Relaxed surfaces of NaCu5S3 (P6322)

Miller indices refer to the conventional cell with roughly a = 6.9 Å, c = 7.1 Å. A slab's termination, or an adsorbate's site, needn't be the most stable one. Unless it was free, the lattice is the bulk crystal's, which may come from another functional.

A (10-10) slab (20 Cu, 4 Na and 12 S atoms), relaxed in r2SCAN+rVV10 with the first 14 atoms held:
36
Lattice="6.8039 0 0 0 7.0582 0 0 0 25.103" pbc="T T F"
Cu 0 1.765 11.018
S 5.587 0 11.41
Na 3.402 1.765 11.41
S 1.216 3.529 11.41
Na 3.402 5.294 11.41
Cu 0 5.294 11.801
S 2.309 0 13.302
S 4.495 3.529 13.302
Cu 0 0.377 13.374
Cu 0 3.152 13.374
Cu 1.362 5.294 14.16
Cu 5.442 5.294 14.16
Cu 2.04 1.765 14.551
Cu 4.764 1.765 14.551
S 5.543 0.021 7.252
S 1.261 3.509 7.252
Cu 3.553 0.397 8.094
Cu 3.25 3.133 8.094
Cu 1.987 5.299 8.31
Cu 4.817 5.288 8.31
Cu 1.275 1.689 8.507
Cu 5.529 1.84 8.507
Cu 0.182 3.872 9.319
Cu 6.622 6.715 9.319
S 4.733 3.555 9.619
S 2.071 7.033 9.619
Cu 3.469 3.865 15.349
Cu 3.335 6.723 15.349
S 1.126 3.534 15.421
S 5.678 7.054 15.421
Cu 3.402 1.765 16.9
Na 0 1.765 17.21
Na 0 5.294 17.215
S 2.205 0.008 17.442
S 4.599 3.521 17.442
Cu 3.402 5.294 17.442

A (21-30) slab (50 Cu, 10 Na and 30 S atoms), relaxed in r2SCAN+rVV10 with the first 41 atoms held:
90
Lattice="7.0582 0 0 0 18.0013 0 0 0 28.2635" pbc="T T F"
S 0 6.842 11.783
S 3.529 0.873 11.945
Na 1.765 12.858 11.864
Na 5.294 12.858 11.864
Cu 1.765 4.113 12.16
Cu 0.377 9.001 12.607
Cu 3.152 9.001 12.607
S 3.529 14.923 12.58
Cu 1.765 16.201 12.608
S 0 2.938 12.66
Cu 5.294 7.456 12.904
Cu 1.765 6.688 13.052
Cu 3.906 5.143 13.349
Cu 6.682 5.143 13.349
S 3.529 11.206 13.295
Cu 5.294 15.945 13.347
S 0 17.222 13.376
Cu 5.294 10.03 13.796
S 0 13.271 14.01
Na 1.765 1.286 14.091
Na 5.294 1.286 14.091
S 3.529 7.302 14.172
Cu 1.765 10.543 14.387
S 3.529 3.351 14.807
Cu 1.765 4.628 14.835
Cu 0.377 15.43 14.834
Cu 3.152 15.43 14.834
S 0 9.367 14.888
Cu 5.294 13.885 15.131
Cu 1.765 13.117 15.279
S 3.529 17.635 15.522
Cu 5.294 4.372 15.574
S 0 5.65 15.603
Cu 3.906 11.572 15.576
Cu 6.682 11.572 15.576
Cu 5.294 16.459 16.023
S 0 1.699 16.237
Na 1.765 7.715 16.318
Na 5.294 7.715 16.318
S 3.529 13.731 16.399
Cu 1.765 16.972 16.614
Na 1.964 0.188 7.826
Na 5.096 0.085 7.869
S 3.582 2.328 7.943
Cu 1.785 3.373 8.411
S 3.474 16.137 8.711
S 0.004 4.477 8.787
Cu 5.311 3.175 8.988
Cu 5.277 15.371 9.538
S 0.01 0.507 9.577
Na 5.291 6.443 9.712
Na 1.771 6.454 9.725
Cu 1.756 15.732 9.987
S 3.546 8.543 10.229
Cu 3.202 2.521 10.353
Cu 0.358 2.711 10.388
S 7.044 14.529 10.354
Cu 1.766 9.654 10.604
Cu 5.335 1.092 10.755
Cu 1.734 0.249 10.89
S 3.523 4.766 11.047
S 7.055 10.745 11.065
Cu 3.865 16.748 11.104
Cu 5.287 9.475 11.155
Cu 6.694 16.71 11.163
Cu 5.295 3.648 11.606
Cu 1.77 11.256 17.039
Cu 3.23 3.595 17.086
Cu 0.379 3.843 17.07
S 3.469 9.833 17.068
S 0.006 15.783 17.195
Cu 6.659 17.926 17.39
Cu 3.96 0.3 17.518
Cu 1.781 1.575 17.513
Cu 5.41 2.272 17.583
S 3.563 5.846 17.644
Cu 5.21 11.017 17.61
S 7.016 12.214 17.906
Cu 5.305 4.673 18.311
Cu 1.847 5.096 18.744
S 0.318 8.115 18.666
Cu 0.194 10.245 18.74
S 3.552 2.025 18.795
Cu 3.583 9.446 19.185
S 0.046 4.057 19.453
Cu 6.803 6.212 19.563
Cu 4.17 6.619 19.59
Cu 2 7.666 19.933
Cu 5.701 8.489 19.956
S 3.819 8.282 21.065

A (11-20) slab (40 Cu, 8 Na and 24 S atoms), relaxed in r2SCAN+rVV10 with the first 36 atoms held:
72
Lattice="7.0582 0 0 0 11.7846 0 0 0 29.6441" pbc="T T F"
S 3.529 4 11.905
S 3.529 7.785 11.905
S 3.529 0 12.028
Cu 5.294 2.751 12.174
Cu 1.765 9.034 12.174
Cu 1.765 3.142 12.852
Cu 5.294 8.643 12.852
S 0 5.892 12.997
S 0 1.893 13.121
S 0 9.892 13.121
Na 1.765 0 14.214
Na 5.294 0 14.214
Cu 3.906 3.928 14.214
Cu 6.682 3.928 14.214
Cu 1.765 5.501 14.214
Cu 5.294 6.283 14.214
Cu 0.377 7.856 14.214
Cu 3.152 7.856 14.214
S 3.529 1.893 15.307
S 3.529 9.892 15.307
S 3.529 5.892 15.43
Cu 1.765 3.142 15.576
Cu 5.294 8.643 15.576
Cu 5.294 2.751 16.254
Cu 1.765 9.034 16.254
S 0 0 16.399
S 0 4 16.523
S 0 7.785 16.523
Cu 5.294 0.391 17.616
Cu 0.377 1.964 17.616
Cu 3.152 1.964 17.616
Na 1.765 5.892 17.616
Na 5.294 5.892 17.616
Cu 3.906 9.821 17.616
Cu 6.682 9.821 17.616
Cu 1.765 11.394 17.616
Na 1.954 0.057 7.834
Na 5.104 11.728 7.834
S 3.589 2.114 8.327
S 3.469 9.671 8.327
Cu 1.788 3.011 8.996
Cu 5.27 8.774 8.996
Cu 5.301 2.715 9.526
Cu 1.757 9.07 9.526
S 0 0 9.623
S 0.007 3.981 9.602
S 7.052 7.804 9.602
Na 1.68 5.89 10.741
Na 5.378 5.895 10.741
Cu 3.193 1.929 10.796
Cu 3.866 9.856 10.796
Cu 5.323 0.406 10.875
Cu 0.368 2.02 10.854
Cu 6.691 9.765 10.854
Cu 1.735 11.379 10.875
S 3.525 3.937 18.65
S 3.534 7.847 18.65
S 3.529 0 18.859
Cu 5.22 2.546 19.018
Cu 1.838 9.239 19.018
Cu 1.752 3.014 19.53
Cu 5.307 8.77 19.53
S 0 5.892 19.889
S 7.05 1.799 20.024
S 0.008 9.986 20.024
Cu 6.662 3.878 20.52
Cu 0.396 7.906 20.52
Cu 3.909 4.407 20.72
Cu 3.149 7.378 20.72
Cu 1.701 5.451 21.148
Cu 5.357 6.334 21.148
S 3.529 5.892 22.346
